Relaxed structures from a DFT study of interstitial H near the interface of amorphous Al2O3 on amorphous SiO2

They can include metastable forms and reference structures, such as a clean host or a free molecule. Learned potentials proposed many of the starting structures, and made any amorphous part.

A periodic cell (Al104HO296Si70, charge -1), relaxed in HSE06:
471
Lattice="11 11 0 -11 11 0 0 0 24.3453" pbc="T T T"
Al 2.518 2.882 0.144
Al 2.346 8.454 0.056
Al -5.615 11.976 0.125
Al 5.301 12.076 0.122
Al 2.426 19.197 0.1
O 2.881 6.319 0.23
Si -3.858 7.397 0.236
O 2.918 17.315 0.195
Si 7.124 7.429 0.291
O -6.784 8.671 0.331
O 4.143 8.758 0.333
O 1.065 1.909 0.374
Si -2.086 5.126 0.418
O 1.123 13.008 0.416
O -6.889 13.149 0.498
Si -2.101 16.166 0.455
O -8.628 10.192 0.648
O 2.275 10.284 0.617
O 4.074 13.281 0.578
Al -5.006 15.844 0.608
Al 6.008 15.799 0.587
Al 0.788 11.283 0.724
Al -10.091 11.158 0.778
Al -0.468 2.777 0.856
Al -0.377 13.874 0.864
O -3.337 4.339 1.138
O -4.908 6.53 1.168
O 6.058 6.56 1.213
Al -1.145 7.725 1.232
O -2.891 8.292 1.232
O -1.421 12.545 1.207
O 9.429 12.537 1.201
O -3.359 15.361 1.169
O 8.096 8.315 1.281
Al -1.147 18.752 1.252
O -1.426 6.009 1.646
Al -7.145 9.949 1.604
Al 3.77 10.082 1.576
O 1.855 7.995 1.703
O -5.856 11.163 1.725
O 5.088 11.232 1.721
O -1.458 17.04 1.692
O 2.644 3.648 1.775
O 1.906 18.834 1.752
Al 2.389 6.329 1.948
O 2.686 15.126 1.935
Al 2.435 17.042 1.975
O -5.568 15.111 2.09
O 5.466 15.149 2.103
Al -6.811 13.927 2.177
Al 4.075 14.114 2.156
O -0.062 3.533 2.4
O -0.051 14.63 2.417
O -10.348 10.823 2.527
O 0.57 10.88 2.489
Al -2.459 12.275 2.534
O -0.494 8.531 2.583
Al 8.49 12.275 2.586
O -0.459 19.522 2.603
O -3.478 10.837 2.743
Al -3.578 9.09 2.805
Al 7.398 9.131 2.842
Al 1.238 9.222 2.846
O 7.448 10.869 2.767
Al -5.561 6.759 2.916
Al 5.439 6.786 2.946
O -5.181 8.452 2.92
Al 1.308 20.111 2.853
Al -3.87 4.124 3.007
Al -0.664 5.126 3.004
O 1.217 5.518 2.974
O 5.813 8.463 2.996
Al -3.866 15.107 3.008
O -3.904 13.261 3.063
O 7.087 13.295 3.124
Al -0.674 16.186 3.064
Al 1.532 3.661 3.201
O 3.692 6.442 3.192
O -7.899 9.826 3.183
O 3.043 9.906 3.161
Al -5.054 11.842 3.236
Al 5.866 11.94 3.23
O 1.166 16.613 3.196
O 3.721 17.417 3.232
Al 1.515 14.762 3.283
O -6.574 12.969 3.627
O 4.378 13.088 3.598
O -2.231 4.377 3.695
O -2.245 15.363 3.73
Al 0.327 0.839 3.921
O 1.649 1.984 3.922
O -4.604 5.63 3.949
Al 0.32 11.914 3.895
O 1.66 13.031 3.865
O -4.633 16.611 3.949
O 9.607 12.346 3.972
O -1.405 12.384 3.962
O -2.613 8.402 4.081
O 8.394 8.464 4.102
O -0.837 6.275 4.314
Al -0.808 8.005 4.319
Al -0.806 19.041 4.341
O 2.786 4.052 4.432
O -0.95 17.326 4.354
O 0.964 8.577 4.492
O 0.973 19.57 4.531
O 2.703 15.085 4.599
Al -7.128 10.281 4.681
Al 3.843 10.321 4.66
O -5.438 10.827 4.668
O 5.514 10.904 4.665
Al 3.021 5.746 4.763
Al 2.993 16.786 4.801
Al -7.836 13.326 4.99
Al 3.157 13.368 4.997
Al -1.872 5.204 5.342
Al -1.586 2.393 5.392
O -0.133 3.354 5.396
O 0.242 10.924 5.434
Al -1.601 13.422 5.382
O -0.13 14.349 5.401
Al -1.919 16.223 5.374
O -10.757 10.899 5.474
O -7.443 8.817 5.634
O 3.545 8.841 5.598
O -7.999 11.528 5.604
O 2.976 11.561 5.587
O 4.387 5.717 5.824
Al -4.787 5.958 5.763
Al -3.107 8.23 5.792
Al 7.875 8.248 5.8
O 4.394 16.742 5.846
Al -4.803 16.962 5.772
Al 1.863 8.351 5.941
O -2.991 6.407 6.024
Al 1.868 19.352 5.983
O -2.615 3.663 6.071
O 1.987 6.609 6.096
O 6.078 7.76 6.14
O -3.026 10.056 6.1
O 7.955 10.071 6.12
O -2.635 14.671 6.09
O -3.033 17.424 6.051
O -4.887 7.748 6.159
O -1.163 8.356 6.169
Al -4.501 11.038 6.22
Al 6.485 11.066 6.206
O 1.986 17.625 6.171
O -1.179 19.38 6.202
Al -1.312 10.47 6.407
Al 9.68 10.45 6.444
Al -9.405 11.16 6.59
Al 1.581 11.17 6.571
O -4.455 12.676 6.606
O 6.563 12.692 6.619
O -0.698 5.497 6.721
O -1.511 12.27 6.71
O 9.505 12.262 6.73
O 3.555 13.946 6.73
O -7.48 13.961 6.694
O -0.721 16.503 6.732
Al -6.27 8.524 6.893
Al 4.714 8.565 6.869
Al -0.034 3.938 7.018
Al -0.023 14.955 7.012
O -4.921 15.602 7.022
O 6.098 15.612 7.022
Al -3.909 14.176 7.157
Al 7.113 14.191 7.157
Al 4.321 4.557 7.265
O 1.679 9.527 7.333
O -5.404 10.002 7.258
O 5.587 10.028 7.251
Al 4.335 15.566 7.272
O -9.313 9.531 7.368
Al -1.198 6.927 7.594
Al -1.193 17.938 7.618
O 1.266 1.466 7.705
O 1.537 4.246 7.672
O 1.258 12.471 7.691
O 1.544 15.251 7.681
Al 1.825 5.961 7.802
Al 1.838 16.962 7.866
Al 2.502 2.821 8.244
O -0.898 10.511 8.152
O 10.098 10.51 8.188
Al 2.508 13.822 8.238
Al -0.497 1.33 8.325
O 3.517 5.882 8.325
Al -0.503 12.339 8.301
O -0.87 3.126 8.38
O 0.459 6.973 8.448
O -0.876 14.132 8.363
O 3.541 16.887 8.351
O -2.248 8.133 8.502
O -7.001 8.754 8.529
O 3.988 8.764 8.505
O 0.447 17.971 8.479
O -2.243 19.137 8.534
O -2.277 5.716 8.757
O -2.302 16.717 8.753
Al -8.569 9.385 9.021
Al 2.417 9.387 8.995
Al -5.3 9.611 8.997
Al 5.7 9.619 8.988
O -3.653 14.311 8.956
O 7.362 14.32 8.961
O -6.758 14.639 8.982
O 4.26 14.653 9.007
Al -2.079 9.731 9.189
Al 8.924 9.73 9.23
Al -2.021 4.067 9.341
O -3.693 10.399 9.313
O 7.308 10.393 9.333
Al -2.031 15.067 9.322
Al -3.249 7.017 9.414
Al -3.264 18.018 9.413
O -4.776 7.926 9.633
O 6.208 7.928 9.623
O -5.956 11.113 9.722
O 5.047 11.121 9.715
Al -5.177 14.66 9.838
Al 5.841 14.662 9.849
O 1.929 2.731 9.939
O 1.931 13.735 9.929
O -8.581 10.856 9.977
O 2.411 10.857 9.952
Al 3.704 5.338 10.111
O -0.18 12.046 10.146
Al 3.73 16.327 10.124
O -0.174 1.045 10.174
O 1.748 5.451 10.185
Al 0.677 6.877 10.224
O 1.75 16.458 10.176
O 1.889 8.211 10.293
Al 0.67 17.881 10.252
O 1.896 19.207 10.313
O -5.392 16.299 10.393
O 5.634 16.298 10.419
Al -4.346 11.643 10.512
Al 6.657 11.642 10.523
O -1.481 9.875 10.796
O 9.521 9.88 10.836
Al -9.426 12.242 10.807
Al 1.566 12.244 10.785
O -1.257 4.155 10.903
O -2.721 12.224 10.905
O 8.282 12.222 10.926
O -1.252 15.171 10.877
O -3.211 6.757 11.144
O 3.994 6.871 11.105
Al -6.987 10.821 11.111
Al 4.005 10.823 11.09
O -5.093 13.408 11.104
O 5.926 13.41 11.116
O -3.227 17.762 11.143
O 4.009 17.864 11.124
Al -5.135 6.971 11.229
Al 5.847 6.972 11.217
O -0.671 7.252 11.187
Si -1.358 11.419 11.168
Si 9.648 11.426 11.201
O -0.681 18.263 11.208
Al 1.527 3.959 11.281
Al 1.525 14.961 11.27
Si 2.921 7.979 11.606
Si 2.934 18.971 11.621
O 3.325 4.148 11.689
O 3.322 15.151 11.687
O -7.315 9.314 11.879
O 3.672 9.322 11.864
O -5.197 10.914 11.942
O 5.794 10.908 11.941
O 3.078 11.989 12.033
Si -1.936 7.076 12.149
O -7.917 11.978 12.065
O 0.943 2.365 12.188
O 0.927 13.366 12.166
O -3.431 14.985 12.24
Si -1.956 18.078 12.155
O -3.418 3.973 12.301
Si -1.837 4.288 12.405
Si -1.849 15.292 12.373
O 0.913 4.942 12.618
Si 6.426 13.943 12.623
Si -4.576 13.953 12.601
O 0.909 15.947 12.608
O -0.824 11.618 12.678
O 10.182 11.632 12.712
O 2.002 7.367 12.764
O 5.997 7.738 12.797
O -4.974 7.751 12.802
O 2.006 18.363 12.776
O -1.754 16.747 13.045
O -1.738 5.754 13.051
O -2.41 8.248 13.153
O -2.441 19.238 13.167
Si -0.208 2.011 13.313
Si 3.7 4.015 13.283
Si -0.234 13.005 13.277
O -5.698 14.847 13.345
Si 3.693 15.009 13.281
O -1.255 3.202 13.418
O -1.287 14.19 13.377
O 5.293 14.836 13.353
Si -4.913 11.236 13.5
Si 6.061 11.22 13.504
O -4.15 12.681 13.507
O 6.831 12.662 13.527
Si 1.654 5.979 13.568
Si 1.65 16.973 13.572
Si -7.765 12.094 13.697
Si 3.212 12.091 13.666
Si -3.907 8.404 13.807
Si 7.058 8.384 13.813
O 3.081 5.303 14.047
O -7.894 13.677 14.005
O 3.086 13.67 13.986
O -4.111 10.008 14.122
O 6.848 9.986 14.134
O 3.074 16.293 14.052
O -6.352 11.492 14.187
O 4.614 11.479 14.173
O 2.077 11.178 14.35
O -8.878 11.181 14.417
O 0.178 1.741 14.849
O 0.711 6.417 14.781
O 0.127 12.737 14.816
O 0.709 17.401 14.79
O -3.946 7.725 15.274
O 7.011 7.688 15.272
Si 1.057 11.632 15.524
Si -9.935 11.606 15.569
O 0.234 10.413 16.14
O 0.205 21.379 16.12
Si 0.032 6.502 16.223
Si 0.019 17.513 16.226
O -1.187 5.453 16.432
O -0.548 7.99 16.488
O -1.156 16.423 16.463
O -0.613 18.984 16.46
O 1.925 12.357 16.65
O -9.117 12.237 16.785
Si -4.126 7.814 16.87
Si 6.87 7.778 16.872
O -5.589 7.235 17.25
O 1.172 6.168 17.298
O 5.441 7.137 17.288
O -3.905 9.384 17.341
Si -0.264 9.37 17.27
O 7.069 9.359 17.316
O 1.157 17.268 17.329
Si -0.306 20.35 17.258
O -3.181 6.709 17.58
O -2.823 12.147 17.588
O 8.148 12.151 17.582
O -3.136 17.714 17.575
O 1.621 3.628 17.707
O 1.621 14.714 17.689
Si -2.134 5.501 17.753
O 3.133 7.986 17.819
Si -2.127 16.477 17.767
O -2.776 3.99 17.92
O -7.82 8.209 17.89
O -2.798 14.978 17.891
O 9.424 9.946 18.037
Si 1.815 13.163 18.023
Si 1.863 2.105 18.123
O -1.542 9.938 18.055
Si -3.021 10.56 18.089
Si 7.938 10.554 18.062
Si 1.865 5.113 18.276
O 3.455 5.456 18.292
Si 4.227 6.895 18.292
Si -6.782 7.028 18.287
Si 1.862 16.193 18.282
O 3.435 16.595 18.266
O 0.816 9.12 18.431
O 0.752 20.067 18.429
Si -2.969 13.497 18.55
Si 8.024 13.497 18.557
O 3.09 10.347 18.747
Si 2.344 8.931 18.843
O 3.198 12.972 18.841
O 0.635 12.478 18.926
O -7.711 12.958 18.873
O -1.221 6.018 18.998
Si -8.754 8.95 18.969
O -1.258 16.93 19.059
O 0.753 1.508 19.164
O -8.194 10.423 19.199
O -4.461 13.281 19.173
O 6.536 13.291 19.191
O 7.23 10.755 19.514
O -3.704 10.775 19.556
O 1.131 5.172 19.726
Si 3.337 11.61 19.704
O 1.15 16.213 19.741
O -1.927 2.406 19.811
O 4.689 7.146 19.839
O -6.291 7.211 19.832
O -1.931 13.433 19.811
Si -7.635 11.729 19.927
Si 6.325 11.969 20.13
Si -4.626 11.986 20.15
Si -0.311 5.68 20.298
O 2.429 8.244 20.311
O -6.127 11.462 20.306
O 4.807 11.501 20.266
Si -0.301 16.654 20.341
O 2.345 19.091 20.339
Si 0.663 12.122 20.529
Si 0.792 1.306 20.788
O 2.161 11.593 20.819
O -1.284 4.658 21.08
Si -7.324 7.495 21.061
Si 3.686 7.537 21.064
O -0.431 11.082 21.075
Si -1.374 3.077 21.194
O -8.635 12.081 21.174
Si -1.27 13.994 21.195
O -1.162 15.577 21.177
O 10.877 11.12 21.348
O 0.27 13.484 21.307
O 0.042 6.763 21.409
O -0.024 17.79 21.415
O 0.161 2.623 21.46
O 6.699 12.343 21.617
O -4.268 12.457 21.623
O 3.406 17.184 21.936
O 3.348 6.237 21.954
O -6.664 8.624 22.008
O 4.396 8.63 22.014
O -1.066 8.881 22.125
O -1.055 19.932 22.154
O -2.305 2.694 22.446
Si -1.008 10.444 22.467
O -2.113 13.522 22.483
Si 0.055 7.825 22.615
Si 10.066 10.464 22.603
Si 0.025 18.823 22.647
O -2.509 10.957 22.791
O 8.602 11.106 22.824
H 2.981 12.331 22.844
Si -3.225 12.399 22.837
Si 7.725 12.457 22.836
O 1.556 8.342 22.896
O 1.536 19.278 22.977
O 2.486 15.067 23.226
O 2.526 4.054 23.26
Si 3.433 5.374 23.322
Si -5.933 9.127 23.326
Si 3.447 16.321 23.308
Si 5.062 9.178 23.352
O -5.84 10.7 23.357
O 5.164 10.743 23.393
O -4.521 8.334 23.489
O 6.46 8.38 23.562
O -6.026 15.941 23.609
O 4.987 15.882 23.591
O -0.128 10.649 23.777
Al 2.611 13.471 23.843
O -2.95 6.225 23.882
O -3.015 17.235 23.925
O -0.178 21.491 24.006
O -0.436 7.358 24.082
O 6.847 12.773 24.148
O -0.532 18.32 24.077
O -0.98 4.144 24.229
O -4.074 12.695 24.176
O -1.013 15.188 24.24
